Relaxed structures from a DFT study of these cases:
- interstitial F in PtAl2 (Fm-3m)
- a neutral Al vacancy in PtAl2 (Fm-3m)
- F trapped at a vacancy of Al in PtAl2 (Fm-3m)
- a neutral Pt vacancy in PtAl2 (Fm-3m)
- F trapped at a vacancy of Pt in PtAl2 (Fm-3m)
- F migration by the interstitial mechanism in PtAl2 (Fm-3m)

They can include metastable forms, forms that only their symmetry keeps from distorting, and reference structures, such as a clean host or a free molecule. Many lattices were held, and may come from another functional. Learned potentials proposed many of the starting structures, and made any amorphous part.

A supercell (64 Al, 1 F and 32 Pt atoms), relaxed in r2SCAN:
97
Lattice="0 -11.8049 0 -11.8049 0 0 0 0 -11.8049" pbc="T T T"
Al -1.503 -10.36 -10.309
Al -7.287 -10.298 -10.343
Al -4.416 -10.339 -10.329
Al -4.396 -7.391 -10.34
Al -1.448 -7.392 -10.344
Al -10.298 -7.287 -10.342
Al -4.462 -4.462 -10.266
Al -1.487 -4.46 -10.333
Al -10.34 -4.416 -10.329
Al -7.391 -4.396 -10.34
Al -1.624 -1.624 -10.259
Al -10.36 -1.503 -10.309
Al -4.46 -1.486 -10.333
Al -7.393 -1.447 -10.345
Al -7.276 -7.276 -10.197
Al -10.015 -10.014 -10.131
Pt -8.862 -11.783 -8.89
Pt -11.783 -8.862 -8.889
Pt -5.86 -8.845 -8.813
Pt -8.845 -5.86 -8.813
Pt -2.944 -5.923 -8.842
Pt -0.024 -2.968 -8.837
Pt -5.923 -2.943 -8.842
Pt -2.968 -0.023 -8.837
Al -7.379 -10.329 -7.383
Al -4.409 -10.344 -7.363
Al -1.456 -10.331 -7.392
Al -10.329 -7.379 -7.383
Al -7.363 -7.363 -7.353
Al -4.408 -7.371 -7.357
Al -1.451 -7.404 -7.384
Al -10.344 -4.409 -7.364
Al -7.372 -4.407 -7.357
Al -4.425 -4.424 -7.392
Al -1.488 -4.439 -7.37
Al -10.332 -1.455 -7.392
Al -7.404 -1.451 -7.385
Al -4.44 -1.487 -7.37
Al -1.478 -1.478 -7.356
Al -10.339 -10.339 -7.341
Pt -2.939 -8.858 -5.903
Pt -8.843 -8.843 -5.903
Pt -5.88 -5.879 -5.903
Pt -0.004 -5.903 -5.903
Pt -2.969 -2.968 -5.904
Pt -8.859 -2.939 -5.903
Pt -5.904 -0.004 -5.903
Pt -0.007 -0.007 -5.903
Al -10.339 -10.339 -4.464
Al -7.363 -7.363 -4.453
Al -1.478 -1.478 -4.45
Al -7.379 -10.329 -4.423
Al -4.409 -10.344 -4.443
Al -1.456 -10.331 -4.414
Al -10.33 -7.379 -4.423
Al -4.408 -7.371 -4.449
Al -1.451 -7.404 -4.422
Al -10.344 -4.409 -4.443
Al -7.372 -4.407 -4.449
Al -4.425 -4.424 -4.414
Al -1.488 -4.439 -4.436
Al -10.331 -1.455 -4.413
Al -7.404 -1.45 -4.422
Al -4.44 -1.487 -4.436
Pt -5.86 -8.845 -2.994
Pt -8.846 -5.86 -2.993
Pt -2.944 -5.922 -2.964
Pt -0.024 -2.968 -2.969
Pt -5.923 -2.943 -2.964
Pt -2.968 -0.024 -2.969
Pt -8.862 -11.783 -2.916
Pt -11.783 -8.861 -2.917
Al -10.015 -10.014 -1.675
Al -7.276 -7.276 -1.609
Al -1.503 -10.36 -1.497
Al -7.287 -10.297 -1.464
Al -4.416 -10.339 -1.477
Al -4.396 -7.391 -1.467
Al -1.448 -7.392 -1.462
Al -10.298 -7.287 -1.464
Al -4.462 -4.462 -1.54
Al -1.487 -4.46 -1.473
Al -10.34 -4.415 -1.477
Al -7.391 -4.395 -1.467
Al -1.624 -1.623 -1.547
Al -10.36 -1.503 -1.497
Al -4.46 -1.486 -1.473
Al -7.393 -1.448 -1.462
F -10.501 -10.497 -0.001
Pt -2.939 -8.865 -0.001
Pt -8.594 -8.593 -0.001
Pt -5.889 -5.889 -0.001
Pt -0.003 -5.879 0
Pt -3.05 -3.05 -0.001
Pt -8.865 -2.938 0
Pt -0.335 -0.335 0
Pt -5.879 -0.002 -0.001

A supercell (63 Al, 1 F and 32 Pt atoms), relaxed in r2SCAN:
96
Lattice="0 -11.8049 0 -11.8049 0 0 0 0 -11.8049" pbc="T T T"
Pt -5.919 -11.789 -11.793
Pt -8.877 -8.879 -11.795
Pt -2.966 -8.837 -11.793
Pt -11.788 -5.92 -11.792
Pt -5.877 -5.879 -11.795
Pt -8.835 -2.968 -11.792
Pt -2.95 -2.951 -11.802
Pt 0 -0.002 -11.803
Al -1.475 -1.476 -10.351
Al -10.366 -10.367 -10.348
Al -7.389 -10.328 -10.318
Al -4.432 -10.324 -10.318
Al -1.508 -10.348 -10.344
Al -10.326 -7.391 -10.318
Al -7.377 -7.379 -10.343
Al -4.427 -7.366 -10.318
Al -1.475 -7.379 -10.333
Al -10.322 -4.433 -10.317
Al -7.365 -4.429 -10.318
Al -4.389 -4.39 -10.348
Al -1.441 -4.409 -10.343
Al -10.346 -1.51 -10.343
Al -7.377 -1.476 -10.332
Al -4.408 -1.442 -10.343
Pt -0.009 -8.877 -8.869
Pt -2.94 -5.88 -8.869
Pt -5.879 -2.941 -8.869
Pt -8.875 -0.011 -8.869
Pt -2.953 -11.802 -8.842
Pt -5.912 -8.843 -8.848
Pt -8.842 -5.914 -8.848
Pt -11.801 -2.954 -8.842
Al -10.361 -10.363 -7.371
Al -7.397 -10.338 -7.394
Al -4.432 -10.323 -7.38
Al -1.471 -10.345 -7.365
Al -10.337 -7.398 -7.394
Al -7.377 -7.378 -7.371
Al -4.417 -7.359 -7.394
Al -1.474 -7.378 -7.393
Al -10.322 -4.434 -7.38
Al -7.357 -4.419 -7.394
Al -4.393 -4.394 -7.371
Al -1.478 -4.412 -7.365
Al -10.343 -1.472 -7.365
Al -7.377 -1.476 -7.393
Al -4.411 -1.48 -7.365
Al -1.475 -1.476 -7.385
Pt -5.917 -11.798 -5.913
Pt -8.867 -8.869 -5.917
Pt -2.957 -8.839 -5.913
Pt -11.797 -5.918 -5.913
Pt -5.886 -5.888 -5.917
Pt -8.837 -2.958 -5.913
Pt -2.924 -2.925 -5.842
Pt -0.026 -0.027 -5.842
Al -4.497 -10.258 -4.452
Al -7.377 -7.378 -4.481
Al -10.257 -4.498 -4.452
Al -10.344 -10.345 -4.41
Al -7.396 -10.331 -4.424
Al -1.496 -10.304 -4.426
Al -10.329 -7.397 -4.424
Al -4.424 -7.36 -4.424
Al -1.474 -7.378 -4.42
Al -1.453 -4.453 -4.426
Al -7.358 -4.426 -4.424
Al -4.41 -4.411 -4.41
Al -10.303 -1.497 -4.425
Al -7.377 -1.476 -4.42
Al -4.452 -1.455 -4.426
Al -1.475 -1.476 -4.395
Pt -3.151 -11.605 -2.964
Pt -11.603 -3.153 -2.963
Pt -0.006 -8.858 -2.949
Pt -5.949 -8.807 -2.944
Pt -8.806 -5.95 -2.944
Pt -2.942 -5.898 -2.949
Pt -5.897 -2.944 -2.949
Pt -8.857 -0.008 -2.949
F -1.479 -1.48 -2.627
Al -10.357 -10.359 -1.496
Al -7.402 -10.335 -1.478
Al -1.494 -10.315 -1.455
Al -10.334 -7.403 -1.478
Al -4.42 -7.354 -1.478
Al -1.474 -7.379 -1.472
Al -7.352 -4.421 -1.478
Al -4.397 -4.398 -1.496
Al -1.454 -4.443 -1.454
Al -10.313 -1.496 -1.455
Al -7.377 -1.476 -1.472
Al -4.441 -1.456 -1.454
Al -4.498 -10.257 -1.425
Al -7.377 -7.379 -1.411
Al -10.256 -4.5 -1.424

A supercell (63 Al, 1 F and 32 Pt atoms), relaxed in r2SCAN:
96
Lattice="0 -11.8049 0 -11.8049 0 0 0 0 -11.8049" pbc="T T T"
F -10.871 -10.876 -11.707
Al -1.439 -1.439 -10.476
Al -4.396 -7.391 -10.354
Al -1.46 -7.368 -10.355
Al -7.39 -4.397 -10.354
Al -4.415 -4.416 -10.355
Al -7.367 -1.461 -10.354
Al -7.332 -10.324 -10.342
Al -4.437 -10.35 -10.347
Al -10.323 -7.333 -10.342
Al -7.32 -7.32 -10.257
Al -10.349 -4.437 -10.347
Al -1.472 -4.419 -10.347
Al -4.418 -1.473 -10.347
Al -1.607 -10.224 -10.22
Al -10.124 -10.124 -10.213
Al -10.223 -1.608 -10.22
Pt -8.871 -11.8 -8.883
Pt -11.8 -8.872 -8.883
Pt -2.946 -5.893 -8.866
Pt -5.892 -2.947 -8.866
Pt -0.033 -2.911 -8.888
Pt -2.91 -0.033 -8.888
Pt -5.872 -8.854 -8.834
Pt -8.854 -5.872 -8.834
Al -4.401 -10.365 -7.385
Al -10.344 -10.344 -7.354
Al -7.384 -10.33 -7.381
Al -1.458 -10.342 -7.361
Al -10.329 -7.385 -7.381
Al -7.378 -7.379 -7.365
Al -4.407 -7.377 -7.378
Al -1.477 -7.394 -7.388
Al -10.365 -4.402 -7.385
Al -7.376 -4.407 -7.378
Al -4.415 -4.416 -7.39
Al -1.472 -4.419 -7.389
Al -10.341 -1.458 -7.361
Al -7.393 -1.478 -7.388
Al -4.418 -1.472 -7.389
Al -1.471 -1.472 -7.378
Pt -8.86 -8.861 -5.882
Pt -2.954 -8.866 -5.892
Pt -5.895 -5.895 -5.91
Pt -0.009 -5.916 -5.91
Pt -8.865 -2.955 -5.892
Pt -2.954 -2.954 -5.897
Pt -5.916 -0.009 -5.91
Pt -0.005 -0.006 -5.893
Al -10.353 -10.354 -4.415
Al -7.398 -10.363 -4.404
Al -4.413 -10.371 -4.426
Al -1.467 -10.341 -4.415
Al -10.362 -7.399 -4.404
Al -7.376 -7.377 -4.441
Al -4.411 -7.376 -4.427
Al -1.459 -7.412 -4.407
Al -10.37 -4.414 -4.426
Al -7.375 -4.411 -4.427
Al -4.426 -4.427 -4.423
Al -1.488 -4.444 -4.446
Al -10.34 -1.468 -4.415
Al -7.411 -1.46 -4.407
Al -4.443 -1.488 -4.446
Al -1.47 -1.471 -4.412
Pt -5.885 -8.863 -2.98
Pt -8.862 -5.885 -2.98
Pt -2.941 -5.9 -2.955
Pt -0.039 -2.978 -2.979
Pt -5.899 -2.941 -2.955
Pt -2.977 -0.039 -2.979
Pt -0.01 -8.914 -2.88
Pt -8.914 -0.011 -2.88
Al -7.324 -7.325 -1.557
Al -1.495 -10.458 -1.475
Al -7.357 -10.329 -1.466
Al -4.431 -10.345 -1.484
Al -10.19 -10.191 -1.498
Al -10.328 -7.357 -1.466
Al -4.404 -7.392 -1.48
Al -1.462 -7.388 -1.469
Al -10.344 -4.431 -1.484
Al -7.391 -4.405 -1.48
Al -4.434 -4.435 -1.5
Al -1.471 -4.413 -1.47
Al -10.457 -1.497 -1.475
Al -7.387 -1.463 -1.469
Al -4.412 -1.472 -1.47
Pt -1.142 -1.143 -1.15
Pt -2.922 -8.894 -0.031
Pt -8.723 -8.723 -0.002
Pt -5.897 -5.898 -0.01
Pt -0.006 -5.892 -0.009
Pt -2.976 -2.977 -0.026
Pt -8.893 -2.922 -0.032
Pt -5.892 -0.007 -0.009

A supercell (64 Al, 1 F and 31 Pt atoms), relaxed in r2SCAN:
96
Lattice="0 -11.8049 0 -11.8049 0 0 0 0 -11.8049" pbc="T T T"
Al -10.275 -10.276 -10.294
Al -7.364 -10.334 -10.335
Al -4.439 -10.343 -10.341
Al -10.334 -7.364 -10.335
Al -7.381 -7.382 -10.324
Al -4.422 -7.386 -10.329
Al -1.466 -7.342 -10.335
Al -4.464 -4.465 -10.288
Al -10.342 -4.44 -10.341
Al -7.386 -4.423 -10.329
Al -1.477 -4.442 -10.342
Al -1.598 -1.599 -10.288
Al -7.341 -1.467 -10.335
Al -4.441 -1.478 -10.344
Al -1.596 -10.178 -10.204
Al -10.177 -1.598 -10.202
Pt -8.869 -11.794 -8.873
Pt -11.793 -8.87 -8.873
Pt -0.008 -2.918 -8.893
Pt -2.917 -0.009 -8.894
Pt -5.899 -8.857 -8.847
Pt -8.856 -5.899 -8.847
Pt -2.95 -5.904 -8.834
Pt -5.903 -2.951 -8.834
Al -10.333 -10.334 -7.369
Al -7.379 -10.334 -7.38
Al -4.407 -10.344 -7.388
Al -1.47 -10.345 -7.359
Al -10.334 -7.38 -7.38
Al -7.382 -7.382 -7.386
Al -4.424 -7.384 -7.377
Al -1.458 -7.387 -7.38
Al -10.344 -4.408 -7.388
Al -7.383 -4.425 -7.377
Al -4.426 -4.427 -7.365
Al -1.46 -4.414 -7.384
Al -10.345 -1.47 -7.358
Al -7.386 -1.459 -7.38
Al -4.413 -1.46 -7.384
Al -1.461 -1.462 -7.37
Pt -11.8 -11.8 -5.902
Pt -5.9 -11.8 -5.904
Pt -8.847 -8.848 -5.903
Pt -2.95 -8.849 -5.904
Pt -11.8 -5.901 -5.904
Pt -5.91 -5.91 -5.903
Pt -8.849 -2.951 -5.904
Pt -2.948 -2.948 -5.903
Al -10.333 -10.333 -4.436
Al -7.379 -10.334 -4.427
Al -4.407 -10.344 -4.418
Al -1.47 -10.345 -4.447
Al -10.334 -7.38 -4.427
Al -7.382 -7.382 -4.42
Al -4.425 -7.385 -4.429
Al -1.459 -7.386 -4.426
Al -10.344 -4.408 -4.418
Al -7.384 -4.425 -4.429
Al -4.426 -4.427 -4.442
Al -1.459 -4.413 -4.422
Al -10.344 -1.47 -4.448
Al -7.386 -1.459 -4.427
Al -4.413 -1.459 -4.422
Al -1.462 -1.462 -4.436
Pt -5.9 -8.857 -2.959
Pt -8.857 -5.901 -2.959
Pt -2.951 -5.903 -2.974
Pt -5.903 -2.951 -2.974
Pt -8.869 -11.794 -2.934
Pt -11.794 -8.869 -2.934
Pt -0.008 -2.917 -2.913
Pt -2.916 -0.009 -2.912
Al -1.595 -10.181 -1.602
Al -10.179 -1.595 -1.603
Al -10.274 -10.274 -1.513
Al -7.365 -10.334 -1.471
Al -4.439 -10.343 -1.466
Al -10.334 -7.365 -1.47
Al -7.382 -7.382 -1.482
Al -4.423 -7.386 -1.479
Al -1.467 -7.342 -1.472
Al -4.465 -4.465 -1.519
Al -10.342 -4.44 -1.465
Al -7.385 -4.423 -1.479
Al -1.477 -4.442 -1.465
Al -1.597 -1.599 -1.517
Al -7.341 -1.467 -1.472
Al -4.441 -1.479 -1.463
Pt -5.906 -11.798 -0.001
Pt -8.861 -8.861 0.001
Pt -2.936 -8.853 -0.002
Pt -11.799 -5.906 -0.001
Pt -5.914 -5.915 0
Pt -3.034 -3.037 -0.001
Pt -8.852 -2.936 -0.002
F -0.811 -0.819 0
